Relaxed surfaces of Mg2CdSe3 (Cc)

Miller indices refer to the conventional cell with roughly a = 7.4 Å, b = 12.9 Å, c = 7.4 Å, beta = 109.6°. A slab's termination, or an adsorbate's site, needn't be the most stable one. Unless it was free, the lattice is the bulk crystal's, which may come from another functional.

A (010) slab (4 Cd, 8 Mg and 12 Se atoms), relaxed in r2SCAN+rVV10:
24
Lattice="7.3265 0 0 2.4444 6.9099 0 0 0 24.9692" pbc="T T F"
Se 7.408 2.577 7.048
Se 4.912 6.115 7.06
Mg 0.241 0.162 7.646
Cd 5.179 3.651 7.726
Mg 8.5 3.399 9.189
Mg 6.042 6.867 9.206
Se 8.452 5.967 9.289
Se 3.569 2.516 9.439
Se 7.246 2.59 11.319
Se 4.886 5.974 11.359
Mg 4.812 3.406 11.507
Cd 9.709 6.85 11.476
Cd 8.487 3.395 13.493
Mg 6.035 6.861 13.462
Se 3.664 2.519 13.61
Se 8.468 6.045 13.651
Se 4.791 5.971 15.531
Se 7.23 2.512 15.68
Mg 4.82 3.412 15.763
Mg 9.722 6.853 15.78
Cd 3.956 0.196 17.243
Mg 1.463 3.617 17.323
Se 3.69 2.66 17.909
Se 8.63 6.032 17.922

A (33-1) slab (10 Cd, 20 Mg and 30 Se atoms), relaxed in r2SCAN+rVV10 with the first 12 atoms held:
60
Lattice="7.3269 0 0 0.0033 20.7298 0 0 0 22.9493" pbc="T T F"
Se 4.535 7.795 11.42
Se 6.986 11.18 11.434
Se 6.99 0.888 11.529
Mg 7.028 3.451 11.477
Se 2.104 4.343 11.528
Mg 2.132 6.906 11.47
Mg 4.561 10.361 11.477
Cd 7 13.823 11.473
Se 2.191 14.635 11.486
Cd 2.152 17.278 11.494
Se 4.65 18.16 11.486
Mg 4.589 20.726 11.492
Se 7.051 0.841 7.036
Se 2.196 4.207 7.027
Se 4.737 7.657 7.099
Se 7.175 11.206 7.125
Se 2.197 14.643 7.159
Se 4.644 18.088 7.153
Mg 7.298 3.245 7.643
Mg 4.878 20.514 7.645
Cd 2.453 6.668 7.725
Cd 4.931 10.134 7.748
Mg 7.315 13.632 7.688
Mg 2.436 17.065 7.673
Cd 0.849 0.046 9.272
Cd 3.316 3.485 9.293
Mg 5.785 6.916 9.308
Mg 0.907 10.386 9.288
Mg 3.325 13.837 9.284
Se 5.735 14.726 9.323
Mg 5.759 17.297 9.295
Se 0.861 18.122 9.337
Se 3.384 0.834 9.386
Se 5.841 4.346 9.381
Se 0.865 7.815 9.434
Se 3.309 11.271 9.436
Se 3.288 0.901 13.513
Se 5.746 4.312 13.52
Se 0.948 7.748 13.59
Se 3.404 11.251 13.588
Se 5.75 14.712 13.631
Se 0.857 18.171 13.631
Mg 0.883 0.011 13.661
Mg 3.332 3.47 13.663
Cd 5.737 6.964 13.679
Cd 0.882 10.401 13.691
Mg 3.338 13.82 13.669
Mg 5.769 17.28 13.662
Cd 0.047 3.228 15.232
Cd 4.889 20.485 15.219
Mg 2.456 6.7 15.315
Mg 4.886 10.165 15.319
Mg 7.308 13.607 15.281
Mg 2.406 17.042 15.269
Se 2.193 14.618 15.79
Se 4.637 18.005 15.826
Se 7.159 0.75 15.872
Se 2.306 4.27 15.852
Se 4.633 7.76 15.92
Se 7.073 11.206 15.914

A (101) slab (10 Cd, 20 Mg and 30 Se atoms), relaxed in r2SCAN+rVV10 with the first 12 atoms held:
60
Lattice="11.9674 0 0 0 12.6908 0 0 0 22.946" pbc="T T F"
Se 10.458 7.454 11.42
Se 4.475 11.582 11.42
Cd 2.987 1.078 11.479
Mg 8.976 1.051 11.466
Se 10.506 3.107 11.473
Se 4.522 3.238 11.473
Mg 2.992 5.295 11.466
Cd 8.971 5.267 11.479
Se 4.452 7.402 11.526
Mg 2.982 9.503 11.473
Mg 8.966 9.533 11.473
Se 10.436 11.634 11.526
Se 4.578 7.457 7.006
Se 10.562 11.579 7.006
Se 4.63 3.112 7.122
Se 10.614 3.233 7.122
Se 10.551 7.405 7.148
Se 4.567 11.632 7.148
Mg 3.347 1.045 7.67
Cd 9.381 1.063 7.703
Cd 3.398 5.283 7.703
Mg 9.331 5.3 7.67
Mg 3.341 9.53 7.659
Mg 9.325 9.506 7.659
Se 1.444 1.096 9.32
Mg 5.953 3.15 9.295
Mg 11.937 3.195 9.295
Se 7.427 5.249 9.32
Cd 5.908 7.433 9.274
Mg 11.937 7.399 9.279
Mg 5.953 11.638 9.279
Cd 11.892 11.604 9.274
Se 7.425 1.049 9.426
Se 1.442 5.297 9.426
Se 1.5 9.459 9.379
Se 7.484 9.577 9.379
Se 7.442 1.088 13.518
Se 1.459 5.257 13.518
Se 1.433 1.055 13.629
Se 7.416 5.29 13.629
Se 7.487 9.475 13.567
Se 1.503 9.561 13.567
Mg 5.956 3.17 13.651
Mg 11.939 3.175 13.651
Mg 5.958 7.413 13.652
Cd 11.893 7.418 13.686
Cd 5.909 11.619 13.686
Mg 11.942 11.623 13.652
Cd 9.407 1.063 15.225
Cd 3.423 5.283 15.225
Mg 3.339 1.044 15.283
Mg 9.322 5.301 15.283
Mg 3.344 9.528 15.29
Mg 9.327 9.508 15.29
Se 4.634 3.104 15.824
Se 10.618 3.241 15.824
Se 4.632 7.463 15.829
Se 10.616 11.574 15.829
Se 10.51 7.403 15.912
Se 4.526 11.633 15.912

A (13-3) slab (10 Cd, 20 Mg and 30 Se atoms), relaxed in r2SCAN+rVV10 with the first 12 atoms held:
60
Lattice="12.6901 0 0 -4.2275 11.9651 0 0 0 22.9614" pbc="T T F"
Se 6.858 2.201 11.421
Cd 0.505 0.74 11.469
Mg 4.752 0.742 11.478
Mg 8.982 0.762 11.493
Se 2.679 2.246 11.54
Se 11.046 2.285 11.478
Mg 0.508 6.723 11.478
Mg 4.76 6.734 11.485
Cd 8.987 6.752 11.49
Se 2.629 8.156 11.489
Se -1.535 8.276 11.487
Se 6.816 8.266 11.477
Se 2.634 8.263 7.033
Se 2.63 2.293 7.057
Se 6.801 2.399 7.115
Se 11.168 2.394 7.131
Se -1.541 8.375 7.135
Se 6.812 8.378 7.124
Mg 0.531 1.089 7.668
Mg 4.74 1.109 7.663
Cd 8.98 1.198 7.733
Mg 0.527 7.085 7.657
Mg 4.745 7.093 7.664
Cd 8.977 7.149 7.736
Cd 2.639 3.686 9.279
Mg 6.841 3.713 9.298
Mg 11.118 3.717 9.303
Mg -1.577 9.701 9.307
Cd 2.627 9.654 9.259
Mg 6.857 9.697 9.299
Se -3.707 11.148 9.318
Se 8.978 5.136 9.387
Se 0.485 5.247 9.381
Se 4.79 5.255 9.39
Se 0.486 11.23 9.382
Se 4.781 11.195 9.44
Se 0.514 5.164 13.516
Se 4.718 5.245 13.574
Se 9.007 5.213 13.647
Se -3.72 11.113 13.582
Se 0.49 11.223 13.578
Se 4.791 11.243 13.586
Mg 2.645 3.733 13.673
Cd 6.853 3.652 13.681
Mg 11.087 3.713 13.659
Mg -1.581 9.702 13.664
Cd 2.648 9.666 13.703
Mg 6.838 9.689 13.661
Cd 0.522 1.168 15.224
Cd 0.517 7.116 15.241
Mg 4.744 1.103 15.298
Mg 8.976 1.114 15.313
Mg 4.755 7.08 15.303
Mg 8.967 7.123 15.29
Se 2.685 2.401 15.841
Se 11.048 2.399 15.837
Se 6.848 8.322 15.802
Se -1.634 8.378 15.835
Se 6.854 2.276 15.918
Se 2.678 8.311 15.956
